Relaxed point defects in Hf3TiO8 (P-1)

Each is one defect in a periodic cell, named by the atoms that it adds and removes. Nearby atoms may have rearranged, and its site needn't be the most stable one. Unless it was free, the lattice is the bulk crystal's, which may come from another functional.

O in place of one Hf atom (Hf23O65Ti8, charge -5, atomic moments summing to 0.9 μB), loosely relaxed in r2SCAN:
96
Lattice="1.7164 -10.3785 -0.0074 -9.2295 -5.2284 0.0051 0.9972 -5.0406 -10.205" pbc="T T T"
Hf -3.232 -16.969 -10.009
Hf -4.052 -11.796 -9.982
Hf 0.184 -6.615 -10.008
Hf 0.996 -11.822 -9.939
O -5.647 -8.515 -9.43
O -4.8 -13.678 -9.326
O 0.244 -13.694 -9.31
O -0.646 -8.5 -9.33
O -8 -10.193 -9.005
O -2.937 -10.161 -8.997
O -3.355 -7.533 -8.99
O -6.629 -17.995 -8.928
O -7.197 -15.418 -8.894
O -2.132 -15.352 -8.937
O -7.591 -12.8 -8.799
O -2.497 -12.735 -8.84
O -4.488 -16.302 -8.565
O -1.154 -5.926 -8.557
O -5.261 -11.093 -8.543
O -0.29 -11.115 -8.486
Hf -4.484 -9.196 -7.951
Hf -3.703 -14.458 -7.843
Hf 1.459 -14.419 -7.798
Hf 0.506 -9.212 -7.82
Ti -6.096 -16.676 -7.374
Ti -1.852 -11.372 -7.416
Ti -6.814 -11.118 -7.363
Ti -2.665 -6.187 -7.433
O -6.174 -9.53 -6.879
O -5.386 -14.772 -6.751
O -0.333 -14.795 -6.762
O -1.214 -9.601 -6.743
O 1.771 -12.88 -6.565
O -3.849 -7.734 -6.605
O 0.685 -5.424 -6.503
O -3.172 -13.062 -6.38
O -3.455 -10.463 -6.438
O -2.611 -15.655 -6.326
O 1.628 -10.459 -6.344
O 1.012 -8.013 -6.256
O -4.978 -17.349 -6.174
O -1.613 -6.975 -6.087
O -0.878 -12.153 -6.039
O -5.895 -12.092 -6.034
Hf -1.619 -14.051 -5.323
Hf -6.598 -14.043 -5.291
Hf -2.511 -8.815 -5.317
Hf 0.937 -11.859 -4.93
Hf -4.17 -11.689 -4.89
Hf -5.168 -6.714 -4.925
Hf 0.085 -6.575 -4.927
O -4.81 -8.875 -4.751
O -1.649 -3.331 -4.203
O -5.014 -13.403 -4.061
O -0.756 -8.486 -4.134
O -4.773 -15.83 -3.949
O -7.36 -15.353 -3.853
O -2.651 -12.802 -3.861
O -2.946 -10.255 -3.867
O -3.387 -7.486 -3.93
O -7.652 -12.786 -3.818
O -4.065 -4.974 -3.794
O -8.269 -10.252 -3.708
O -8.721 -7.597 -3.681
O -1.294 -5.852 -3.575
O -0.339 -11.07 -3.487
O -5.438 -10.895 -3.476
O -5.99 -7.613 -3.134
Ti -3.876 -14.365 -2.941
Ti 0.315 -9.311 -2.865
Ti -0.454 -4.042 -2.897
Ti -4.951 -9.09 -2.768
Hf -7.693 -6.35 -2.466
Hf -7.114 -11.447 -2.353
Hf -2.021 -11.448 -2.366
Hf -2.849 -6.224 -2.343
O -5.307 -14.828 -1.757
O -1.182 -9.613 -1.669
O -2.055 -4.403 -1.724
O -6.314 -9.626 -1.579
O -3.144 -13.142 -1.433
O -3.978 -7.975 -1.355
O 1.01 -8.009 -1.384
O 1.617 -10.609 -1.291
O 0.158 -2.875 -1.293
O -3.51 -10.547 -1.206
O -4.4 -5.369 -1.234
O 0.65 -5.404 -1.139
O -5.885 -12.278 -0.971
O -0.808 -12.227 -0.928
O -1.702 -7.033 -0.875
O -6.831 -7.005 -0.752
Hf -6.649 -14.177 -0.319
Hf -3.315 -3.708 -0.278
Hf -2.452 -8.935 -0.215
Hf -7.576 -8.944 -0.125

O in place of one Ti atom (Hf24O65Ti7, charge -2), loosely relaxed in r2SCAN:
96
Lattice="1.7164 -10.3785 -0.0074 -9.2295 -5.2284 0.0051 0.9972 -5.0406 -10.205" pbc="T T T"
Hf -3.162 -17.013 -10.023
Hf -4.077 -11.787 -9.975
Hf 0.984 -11.776 -9.98
Hf 0.137 -6.585 -9.967
O -4.794 -13.755 -9.389
O -5.643 -8.52 -9.386
O 0.099 -13.657 -9.301
O -0.632 -8.449 -9.329
O -6.838 -18.119 -9.051
O -7.311 -15.332 -9.1
O -2.209 -15.372 -8.971
O -3.001 -10.159 -8.956
O -7.526 -12.755 -8.869
O -2.544 -12.716 -8.852
O -8.003 -10.236 -8.93
O -3.337 -7.545 -8.859
O -5.309 -11.143 -8.466
O -0.315 -11.105 -8.501
O -1.16 -5.872 -8.522
O -4.161 -16.474 -8.166
Hf 1.391 -14.355 -7.899
Hf -4.533 -9.222 -7.859
Hf 0.574 -9.231 -7.857
Hf -3.726 -14.372 -7.778
O -5.229 -17.147 -7.483
Ti -6.9 -11.387 -7.4
Ti -1.817 -11.349 -7.419
Ti -2.688 -6.126 -7.428
O -0.327 -14.746 -6.77
O -6.244 -9.553 -6.783
O -1.231 -9.546 -6.81
O -5.311 -14.526 -6.688
O 1.12 -7.743 -6.461
O -3.039 -12.994 -6.381
O -3.462 -10.441 -6.353
O -3.952 -7.839 -6.397
O 0.751 -5.247 -6.383
O -2.532 -15.601 -6.306
O 1.871 -13.132 -6.317
O 1.406 -10.261 -6.241
O -1.651 -6.923 -6.067
O -4.908 -17.289 -6.027
O -0.767 -12.101 -6.032
O -5.871 -12.034 -5.962
Hf -6.607 -14.02 -5.344
Hf -1.522 -13.967 -5.288
Hf -7.491 -8.832 -5.334
Hf -2.419 -8.811 -5.334
Hf 1.002 -11.749 -4.969
Hf -4.107 -11.791 -4.895
Hf -4.897 -6.582 -4.881
Hf 0.078 -6.584 -4.93
O -5.717 -8.486 -4.177
O -0.684 -8.487 -4.208
O -4.864 -13.669 -4.124
O -1.542 -3.285 -4.115
O -7.634 -12.76 -3.864
O -8.145 -10.176 -3.868
O -3.106 -10.14 -3.851
O -7.233 -15.352 -3.786
O -2.548 -12.723 -3.833
O -8.417 -7.562 -3.843
O -3.388 -7.535 -3.849
O -3.94 -4.938 -3.802
O -0.277 -11.038 -3.472
O -1.173 -5.861 -3.471
O -5.337 -11.078 -3.419
O -6.181 -5.89 -3.44
Ti -3.876 -14.479 -2.785
Ti -4.744 -9.291 -2.796
Ti 0.347 -9.262 -2.833
Ti -0.521 -4.093 -2.784
Hf -7.061 -11.469 -2.352
Hf -1.968 -11.405 -2.357
Hf -7.911 -6.25 -2.341
Hf -2.858 -6.231 -2.329
O -5.387 -14.745 -1.715
O -6.278 -9.561 -1.74
O -1.205 -9.532 -1.723
O -2.05 -4.375 -1.68
O 1.028 -7.94 -1.456
O -3.167 -13.129 -1.355
O -4.057 -7.948 -1.394
O 0.149 -2.744 -1.382
O -3.533 -10.526 -1.253
O 0.628 -5.33 -1.323
O 1.506 -10.501 -1.214
O -4.392 -5.33 -1.214
O -0.861 -12.181 -0.877
O -1.745 -7.007 -0.872
O -5.949 -12.142 -0.783
O -6.785 -6.999 -0.847
Hf -6.705 -14.106 -0.187
Hf -7.545 -8.933 -0.224
Hf -2.52 -8.896 -0.22
Hf -3.324 -3.702 -0.197

O in place of one Ti atom (Hf24O65Ti7, charge -4), loosely relaxed in r2SCAN:
96
Lattice="1.7164 -10.3785 -0.0074 -9.2295 -5.2284 0.0051 0.9972 -5.0406 -10.205" pbc="T T T"
Hf -3.198 -16.948 -9.99
Hf -4.069 -11.775 -9.971
Hf 1.005 -11.767 -9.985
Hf 0.153 -6.583 -9.959
O -4.809 -13.651 -9.414
O -5.648 -8.506 -9.364
O 0.154 -13.639 -9.335
O -0.646 -8.442 -9.323
O -7.331 -15.317 -9.103
O -6.794 -18.086 -9.021
O -1.98 -15.35 -8.978
O -3.001 -10.145 -8.959
O -7.531 -12.757 -8.85
O -2.519 -12.717 -8.899
O -7.988 -10.226 -8.94
O -3.35 -7.533 -8.865
O -4.355 -16.191 -8.707
O -5.299 -11.137 -8.468
O -0.318 -11.108 -8.512
O -1.115 -5.875 -8.506
Hf -3.776 -14.495 -7.899
Hf 1.407 -14.352 -7.902
Hf -4.534 -9.226 -7.865
Hf 0.557 -9.232 -7.854
Ti -2.697 -6.114 -7.469
Ti -6.887 -11.404 -7.381
Ti -1.832 -11.374 -7.419
O -0.326 -14.743 -6.784
O -1.243 -9.551 -6.816
O -5.333 -14.515 -6.749
O -6.209 -9.655 -6.748
O 1.126 -7.754 -6.453
O -2.58 -15.649 -6.38
O -3.04 -13.006 -6.435
O -3.451 -10.459 -6.352
O -3.92 -7.87 -6.406
O -6.423 -7.216 -6.448
O 0.759 -5.24 -6.405
O 1.845 -13.137 -6.31
O 1.359 -10.262 -6.231
O -1.637 -6.917 -6.07
O -5.865 -12.089 -5.954
O -0.765 -12.102 -6.049
Hf -6.578 -14.073 -5.359
Hf -7.454 -8.747 -5.364
O -5.396 -16.9 -5.344
Hf -1.568 -13.992 -5.34
Hf -2.415 -8.796 -5.335
Hf 1.006 -11.781 -4.969
Hf 0.094 -6.585 -4.95
Hf -4.095 -11.82 -4.919
Hf -5.043 -6.619 -4.937
O -5.725 -8.521 -4.18
O -0.683 -8.484 -4.201
O -1.593 -3.307 -4.151
O -4.831 -13.734 -4.141
O -7.624 -12.802 -3.866
O -2.518 -12.691 -3.892
O -8.119 -10.197 -3.912
O -3.093 -10.134 -3.852
O -3.441 -7.54 -3.864
O -3.969 -4.945 -3.857
O -7.203 -15.406 -3.785
O -8.562 -7.704 -3.685
O -0.267 -11.047 -3.474
O -1.162 -5.851 -3.493
O -5.317 -11.081 -3.449
O -6.083 -5.971 -3.22
Ti -4.71 -9.285 -2.799
Ti 0.357 -9.27 -2.835
Ti -0.501 -4.065 -2.835
Ti -3.869 -14.532 -2.748
Hf -7.047 -11.472 -2.386
Hf -1.975 -11.42 -2.372
Hf -2.866 -6.223 -2.375
Hf -7.92 -6.276 -2.301
O -5.397 -14.77 -1.69
O -6.256 -9.567 -1.739
O -1.195 -9.538 -1.74
O -2.049 -4.355 -1.711
O 1.007 -7.937 -1.45
O -3.114 -13.163 -1.436
O -4.045 -7.941 -1.406
O -3.531 -10.505 -1.266
O 0.654 -5.328 -1.335
O 0.137 -2.746 -1.306
O 1.495 -10.491 -1.215
O -4.357 -5.326 -1.209
O -5.903 -12.235 -0.938
O -0.857 -12.16 -0.872
O -1.725 -6.988 -0.908
O -6.808 -6.989 -0.808
Hf -6.695 -14.079 -0.193
Hf -7.538 -8.935 -0.22
Hf -2.489 -8.881 -0.228
Hf -3.319 -3.688 -0.224

O in place of one Ti atom (Hf24O65Ti7, charge -6), loosely relaxed in r2SCAN:
96
Lattice="1.7164 -10.3785 -0.0074 -9.2295 -5.2284 0.0051 0.9972 -5.0406 -10.205" pbc="T T T"
Hf -3.233 -16.92 -10.006
Hf 0.989 -11.778 -10.006
Hf 0.188 -6.59 -10.035
Hf -4.185 -11.661 -9.894
O -5.66 -8.498 -9.379
O 0.116 -13.598 -9.315
O -4.889 -13.545 -9.334
O -0.694 -8.422 -9.264
O -6.795 -18.121 -9.087
O -7.358 -15.329 -9.119
O -2.061 -15.251 -8.987
O -2.569 -12.611 -8.969
O -7.991 -10.227 -8.985
O -3.362 -7.389 -8.934
O -4.442 -16.13 -8.795
O -7.559 -12.776 -8.834
O -3.101 -10.045 -8.815
O -1.127 -5.85 -8.574
O -0.366 -11.082 -8.547
O -5.422 -11.037 -8.45
Hf -3.792 -14.487 -7.922
Hf 1.42 -14.367 -7.93
Hf 0.538 -9.245 -7.861
Hf -4.838 -9.085 -7.638
Ti -1.899 -11.3 -7.456
Ti -2.653 -6.142 -7.465
Ti -6.973 -11.49 -7.321
O -0.317 -14.744 -6.809
O -1.229 -9.563 -6.781
O -5.255 -14.736 -6.677
O -6.055 -7.63 -6.593
O -3.054 -12.954 -6.492
O -6.255 -9.923 -6.458
O -3.688 -7.777 -6.496
O 0.678 -5.332 -6.496
O -2.577 -15.625 -6.393
O 1.145 -7.815 -6.429
O 1.869 -13.151 -6.316
O -3.517 -10.381 -6.289
O 1.367 -10.32 -6.259
O -0.776 -12.081 -6.07
O -1.531 -6.899 -6.095
O -5.81 -12.284 -6.038
Hf -6.547 -14.168 -5.381
Hf -1.547 -13.95 -5.391
Hf -2.384 -8.759 -5.306
Hf -7.409 -8.603 -5.307
Hf -5.121 -6.634 -5.069
Hf -4.136 -11.804 -4.95
Hf 0.992 -11.819 -4.955
Hf 0.12 -6.566 -4.928
O -5.514 -16.897 -4.807
O -4.804 -13.785 -4.177
O -0.666 -8.461 -4.168
O -1.63 -3.292 -4.179
O -5.678 -8.518 -4.071
O -8.066 -10.216 -3.955
O -3.397 -7.415 -3.992
O -7.583 -12.826 -3.884
O -2.586 -12.662 -3.892
O -7.279 -15.382 -3.78
O -3.094 -10.079 -3.806
O -3.842 -4.785 -3.834
O -8.692 -7.802 -3.552
O -5.321 -11.118 -3.471
O -0.311 -11.044 -3.502
O -1.155 -5.839 -3.472
O -5.7 -5.942 -3.124
Ti -3.714 -14.414 -2.808
Ti 0.374 -9.295 -2.829
Ti -0.567 -4.072 -2.775
Ti -4.697 -9.322 -2.744
Hf -7.642 -6.211 -2.629
Hf -7.049 -11.497 -2.415
Hf -1.974 -11.408 -2.364
Hf -2.944 -6.192 -2.405
O -5.323 -14.761 -1.789
O -6.233 -9.638 -1.672
O -1.186 -9.561 -1.699
O -2.105 -4.338 -1.694
O 1.004 -7.979 -1.471
O -4.035 -7.945 -1.481
O -3.099 -13.129 -1.432
O 0.659 -5.385 -1.357
O 1.581 -10.551 -1.298
O -3.542 -10.501 -1.268
O 0.036 -2.914 -1.183
O -4.32 -5.304 -1.084
O -5.894 -12.289 -0.992
O -1.725 -6.981 -0.96
O -0.844 -12.167 -0.892
O -6.842 -7.015 -0.916
Hf -6.667 -14.142 -0.277
Hf -7.561 -8.945 -0.249
Hf -2.511 -8.83 -0.247
Hf -3.369 -3.669 -0.115

O in place of one Ti atom (Hf24O65Ti7, charge -1, atomic moments summing to 0.9 μB), loosely relaxed in r2SCAN:
96
Lattice="1.7164 -10.3785 -0.0074 -9.2295 -5.2284 0.0051 0.9972 -5.0406 -10.205" pbc="T T T"
Hf -3.14 -17.033 -10.086
Hf -4.081 -11.787 -9.976
Hf 0.989 -11.78 -9.976
Hf 0.138 -6.596 -9.973
O -4.806 -13.758 -9.365
O -5.66 -8.496 -9.368
O 0.102 -13.667 -9.297
O -0.628 -8.456 -9.327
O -6.828 -18.13 -9.05
O -7.292 -15.346 -9.094
O -2.283 -15.39 -8.972
O -7.522 -12.76 -8.869
O -2.545 -12.717 -8.852
O -8.012 -10.244 -8.932
O -3.003 -10.161 -8.949
O -3.355 -7.541 -8.858
O -5.321 -11.128 -8.474
O -0.305 -11.109 -8.498
O -1.169 -5.871 -8.533
O -4.286 -16.489 -8.128
Hf 1.393 -14.36 -7.895
Hf -4.541 -9.228 -7.855
Hf 0.582 -9.238 -7.856
Hf -3.696 -14.318 -7.764
O -5.223 -17.174 -7.447
Ti -6.913 -11.39 -7.408
Ti -1.808 -11.342 -7.414
Ti -2.681 -6.119 -7.433
O -0.329 -14.744 -6.773
O -1.223 -9.552 -6.8
O -6.269 -9.515 -6.78
O -5.267 -14.563 -6.646
O 1.121 -7.749 -6.462
O -3.023 -12.96 -6.384
O -3.467 -10.424 -6.353
O -3.99 -7.82 -6.394
O 0.741 -5.264 -6.372
O -2.54 -15.581 -6.308
O 1.902 -13.126 -6.329
O 1.454 -10.27 -6.254
O -4.965 -17.19 -6.097
O -1.669 -6.928 -6.065
O -0.75 -12.103 -6.029
O -5.854 -12.044 -5.986
Hf -6.604 -14.013 -5.334
Hf -1.503 -13.958 -5.281
Hf -7.525 -8.88 -5.293
Hf -2.426 -8.815 -5.34
Hf 1.016 -11.75 -4.971
Hf -4.107 -11.783 -4.891
Hf -4.841 -6.562 -4.851
Hf 0.06 -6.605 -4.927
O -5.73 -8.453 -4.212
O -0.69 -8.5 -4.218
O -4.872 -13.643 -4.108
O -1.527 -3.29 -4.11
O -7.637 -12.762 -3.867
O -8.159 -10.192 -3.859
O -3.107 -10.14 -3.855
O -8.388 -7.544 -3.87
O -7.234 -15.344 -3.784
O -2.548 -12.731 -3.831
O -3.39 -7.545 -3.834
O -3.919 -4.95 -3.8
O -0.264 -11.04 -3.477
O -6.192 -5.865 -3.494
O -1.178 -5.877 -3.458
O -5.356 -11.052 -3.444
Ti -3.875 -14.475 -2.798
Ti -4.75 -9.28 -2.816
Ti 0.351 -9.26 -2.833
Ti -0.542 -4.115 -2.759
Hf -7.064 -11.472 -2.353
Hf -1.948 -11.403 -2.369
Hf -7.903 -6.25 -2.348
Hf -2.854 -6.246 -2.304
O -5.37 -14.757 -1.71
O -6.276 -9.558 -1.746
O -1.196 -9.536 -1.719
O -2.051 -4.389 -1.661
O 1.039 -7.943 -1.454
O -3.168 -13.126 -1.352
O -4.053 -7.954 -1.39
O 0.153 -2.747 -1.392
O -3.519 -10.525 -1.269
O 0.633 -5.333 -1.317
O 1.513 -10.506 -1.219
O -4.391 -5.33 -1.21
O -0.861 -12.189 -0.879
O -6.775 -7.004 -0.86
O -1.74 -7.017 -0.861
O -5.943 -12.135 -0.786
Hf -6.701 -14.117 -0.199
Hf -7.54 -8.93 -0.228
Hf -2.519 -8.895 -0.222
Hf -3.322 -3.705 -0.18

O in place of one Ti atom (Hf24O65Ti7, charge -3, atomic moments summing to 0.9 μB), loosely relaxed in r2SCAN:
96
Lattice="1.7164 -10.3785 -0.0074 -9.2295 -5.2284 0.0051 0.9972 -5.0406 -10.205" pbc="T T T"
Hf -3.209 -16.958 -9.959
Hf -4.082 -11.788 -9.975
Hf 1.004 -11.784 -9.983
Hf 0.149 -6.596 -9.98
O -4.775 -13.713 -9.467
O -5.625 -8.541 -9.403
O 0.163 -13.651 -9.326
O -0.636 -8.46 -9.339
O -7.326 -15.329 -9.116
O -6.778 -18.104 -9.033
O -1.982 -15.348 -8.978
O -3.008 -10.165 -8.954
O -7.531 -12.764 -8.867
O -2.534 -12.73 -8.883
O -7.975 -10.242 -8.936
O -3.349 -7.545 -8.845
O -4.293 -16.266 -8.549
O -0.312 -11.124 -8.507
O -1.097 -5.875 -8.525
O -5.308 -11.156 -8.442
Hf -3.743 -14.479 -7.906
Hf 1.429 -14.35 -7.906
Hf -4.546 -9.228 -7.857
Hf 0.56 -9.244 -7.862
Ti -2.664 -6.093 -7.482
Ti -6.909 -11.407 -7.407
Ti -1.833 -11.383 -7.429
O -5.441 -14.338 -6.902
O -0.288 -14.747 -6.774
O -1.244 -9.569 -6.819
O -6.274 -9.519 -6.797
O 1.105 -7.762 -6.462
O -2.515 -15.657 -6.377
O -3.041 -13.046 -6.413
O -3.461 -10.48 -6.36
O -3.982 -7.899 -6.369
O 0.746 -5.271 -6.386
O 1.874 -13.137 -6.314
O 1.382 -10.274 -6.236
O -4.903 -17.361 -6.117
O -1.662 -6.946 -6.076
O -0.768 -12.121 -6.044
O -5.898 -12.022 -5.936
O -5.146 -16.11 -5.538
Hf -6.613 -14.055 -5.342
Hf -1.537 -13.995 -5.332
Hf -7.521 -8.877 -5.312
Hf -2.426 -8.834 -5.342
Hf 0.994 -11.774 -4.962
Hf -4.102 -11.84 -4.921
Hf -4.915 -6.614 -4.901
Hf 0.056 -6.62 -4.946
O -4.838 -13.765 -4.186
O -5.717 -8.541 -4.207
O -0.686 -8.517 -4.215
O -1.533 -3.312 -4.121
O -7.629 -12.792 -3.886
O -2.535 -12.736 -3.872
O -8.168 -10.208 -3.876
O -3.104 -10.167 -3.857
O -8.379 -7.549 -3.874
O -7.257 -15.367 -3.768
O -3.399 -7.571 -3.848
O -3.935 -4.96 -3.846
O -0.285 -11.073 -3.467
O -1.185 -5.899 -3.468
O -5.322 -11.113 -3.434
O -6.06 -6.016 -3.25
Ti -3.846 -14.519 -2.767
Ti -4.728 -9.309 -2.815
Ti 0.345 -9.29 -2.83
Ti -0.557 -4.142 -2.774
Hf -7.05 -11.497 -2.375
Hf -1.994 -11.441 -2.36
Hf -7.894 -6.27 -2.341
Hf -2.885 -6.264 -2.337
O -6.281 -9.575 -1.764
O -5.39 -14.761 -1.744
O -1.205 -9.563 -1.729
O -2.064 -4.396 -1.68
O 1.016 -7.957 -1.462
O -3.127 -13.175 -1.429
O -4.048 -7.947 -1.407
O 0.152 -2.765 -1.405
O -3.543 -10.519 -1.25
O 0.641 -5.35 -1.332
O 1.507 -10.511 -1.212
O -4.382 -5.332 -1.206
O -5.925 -12.214 -0.884
O -0.862 -12.186 -0.874
O -1.727 -7.008 -0.892
O -6.826 -6.984 -0.798
Hf -6.681 -14.104 -0.206
Hf -7.54 -8.941 -0.243
Hf -2.485 -8.893 -0.234
Hf -3.345 -3.696 -0.195

O in place of one Ti atom (Hf24O65Ti7, charge -5, atomic moments summing to 0.9 μB), loosely relaxed in r2SCAN:
96
Lattice="1.7164 -10.3785 -0.0074 -9.2295 -5.2284 0.0051 0.9972 -5.0406 -10.205" pbc="T T T"
Hf -3.211 -16.933 -10
Hf 0.993 -11.764 -9.992
Hf 0.156 -6.585 -9.962
Hf -4.091 -11.732 -9.936
O -4.823 -13.613 -9.39
O -5.662 -8.503 -9.376
O 0.136 -13.624 -9.33
O -0.659 -8.436 -9.309
O -7.335 -15.319 -9.108
O -6.806 -18.094 -9.04
O -2.008 -15.321 -8.987
O -7.994 -10.226 -8.952
O -2.525 -12.678 -8.906
O -3.053 -10.089 -8.918
O -3.375 -7.489 -8.877
O -4.394 -16.159 -8.752
O -7.542 -12.768 -8.846
O -5.328 -11.11 -8.46
O -0.332 -11.092 -8.525
O -1.132 -5.877 -8.523
Hf -3.771 -14.492 -7.911
Hf 1.393 -14.369 -7.913
Hf 0.556 -9.234 -7.856
Hf -4.625 -9.167 -7.806
Ti -1.844 -11.358 -7.41
Ti -2.7 -6.146 -7.439
Ti -6.902 -11.444 -7.344
O -0.338 -14.756 -6.786
O -1.229 -9.554 -6.801
O -5.313 -14.569 -6.746
O -6.189 -9.797 -6.64
O -6.157 -7.483 -6.585
O -2.585 -15.649 -6.387
O -3.041 -13.001 -6.441
O -3.794 -7.835 -6.425
O 1.142 -7.772 -6.442
O 0.743 -5.26 -6.439
O 1.816 -13.147 -6.334
O -3.451 -10.443 -6.332
O 1.355 -10.271 -6.235
O -0.764 -12.099 -6.057
O -1.584 -6.905 -6.07
O -5.84 -12.17 -5.96
Hf -6.553 -14.117 -5.358
Hf -7.417 -8.645 -5.411
Hf -1.567 -13.988 -5.343
Hf -2.389 -8.786 -5.316
O -5.521 -16.874 -5.201
Hf 1.028 -11.791 -4.974
Hf -5.147 -6.633 -5.007
Hf -4.101 -11.813 -4.922
Hf 0.124 -6.564 -4.947
O -0.666 -8.465 -4.183
O -1.603 -3.303 -4.159
O -4.817 -13.754 -4.141
O -5.73 -8.518 -4.143
O -7.597 -12.802 -3.87
O -2.526 -12.675 -3.896
O -8.112 -10.192 -3.925
O -3.451 -7.528 -3.878
O -7.235 -15.393 -3.758
O -3.088 -10.117 -3.837
O -3.96 -4.907 -3.844
O -8.589 -7.738 -3.66
O -5.313 -11.076 -3.458
O -0.276 -11.044 -3.491
O -1.164 -5.845 -3.498
O -6.035 -5.976 -3.195
Ti -3.842 -14.528 -2.752
Ti -4.69 -9.265 -2.798
Ti 0.37 -9.268 -2.836
Ti -0.501 -4.071 -2.843
Hf -7.043 -11.457 -2.401
Hf -1.968 -11.415 -2.375
Hf -2.888 -6.213 -2.393
Hf -7.899 -6.279 -2.323
O -5.391 -14.777 -1.7
O -6.245 -9.571 -1.721
O -1.191 -9.546 -1.727
O -2.054 -4.349 -1.706
O 1 -7.94 -1.459
O -3.111 -13.157 -1.436
O -4.049 -7.934 -1.409
O -3.531 -10.501 -1.273
O 0.652 -5.331 -1.342
O 0.142 -2.752 -1.291
O 1.503 -10.501 -1.223
O -4.351 -5.32 -1.184
O -5.905 -12.246 -0.961
O -0.854 -12.165 -0.878
O -1.726 -6.986 -0.93
O -6.811 -6.984 -0.81
Hf -6.698 -14.085 -0.212
Hf -7.534 -8.936 -0.224
Hf -2.497 -8.868 -0.238
Hf -3.332 -3.685 -0.204

Hf in place of one O atom (Hf25O63Ti8, charge +2), loosely relaxed in r2SCAN:
96
Lattice="1.7164 -10.3785 -0.0074 -9.2295 -5.2284 0.0051 0.9972 -5.0406 -10.205" pbc="T T T"
Hf -3.172 -16.998 -10.001
Hf -3.801 -11.93 -9.97
Hf 0.877 -11.647 -9.981
Hf -0.01 -6.6 -10.011
Hf -6.415 -10.579 -9.841
O -4.767 -13.702 -9.353
O 0.314 -13.653 -9.423
O -5.747 -8.642 -9.318
O -0.571 -8.473 -9.322
O -7.407 -12.382 -9.062
O -2.099 -15.418 -8.963
O -6.731 -17.836 -8.892
O -7.226 -15.24 -8.937
O -2.888 -10.21 -8.919
O -3.384 -7.604 -8.85
O -2.388 -12.836 -8.81
O -4.466 -16.341 -8.533
O -1.11 -5.858 -8.522
O -5.121 -11.178 -8.44
O -0.296 -11.118 -8.446
Hf -3.64 -14.466 -7.858
Hf 1.363 -14.347 -7.875
Hf 0.439 -9.271 -7.774
Hf -4.452 -9.237 -7.784
Ti -5.993 -16.544 -7.395
Ti -1.876 -11.412 -7.359
Ti -2.675 -6.149 -7.41
Ti -6.942 -11.396 -7.239
O -0.309 -14.764 -6.766
O -5.326 -14.821 -6.731
O -6.17 -9.631 -6.691
O -1.186 -9.632 -6.666
O 1.14 -7.811 -6.484
O -2.549 -15.672 -6.357
O -3.081 -13.072 -6.392
O 1.969 -13.007 -6.433
O -3.947 -7.867 -6.358
O 0.735 -5.225 -6.398
O -3.435 -10.477 -6.332
O 1.613 -10.423 -6.322
O -1.635 -6.962 -6.084
O -4.958 -17.346 -6.049
O -5.751 -12.239 -6.014
O -0.787 -12.181 -6.034
Hf -6.574 -14.023 -5.292
Hf -1.567 -14.027 -5.289
Hf -7.446 -8.817 -5.329
Hf -2.446 -8.83 -5.273
Hf -4.115 -11.841 -4.882
Hf 0.906 -11.803 -4.929
Hf -4.979 -6.621 -4.884
Hf 0.042 -6.584 -4.927
O -0.708 -8.458 -4.201
O -1.563 -3.312 -4.153
O -4.907 -13.708 -4.068
O -5.751 -8.478 -4.15
O -7.622 -12.744 -3.909
O -8.176 -10.159 -3.866
O -8.498 -7.596 -3.887
O -7.302 -15.361 -3.775
O -2.575 -12.783 -3.831
O -3.107 -10.171 -3.816
O -3.443 -7.577 -3.824
O -3.992 -4.982 -3.803
O -5.38 -11.029 -3.495
O -0.329 -11.047 -3.488
O -1.169 -5.877 -3.457
O -6.248 -5.877 -3.445
Ti 0.289 -9.247 -2.876
Ti -4.723 -9.288 -2.808
Ti -0.541 -4.07 -2.786
Ti -3.868 -14.515 -2.743
Hf -7.1 -11.353 -2.44
Hf -2.023 -11.447 -2.377
Hf -7.952 -6.291 -2.441
Hf -2.858 -6.243 -2.364
O -1.172 -9.592 -1.702
O -6.268 -9.535 -1.721
O -2.06 -4.372 -1.691
O -5.403 -14.835 -1.529
O 0.849 -7.79 -1.507
O -3.985 -8.011 -1.361
O 0.175 -2.72 -1.426
O -3.199 -13.198 -1.339
O -3.525 -10.568 -1.221
O -4.39 -5.368 -1.192
O 0.633 -5.249 -1.233
O -5.898 -12.126 -0.956
O 1.65 -10.516 -1.039
O -0.923 -12.237 -0.894
O -6.678 -7.011 -0.905
O -1.808 -6.974 -0.814
Hf -6.926 -13.722 -0.331
Hf -2.417 -8.969 -0.234
Hf -7.517 -8.902 -0.23
Hf -3.344 -3.756 -0.205
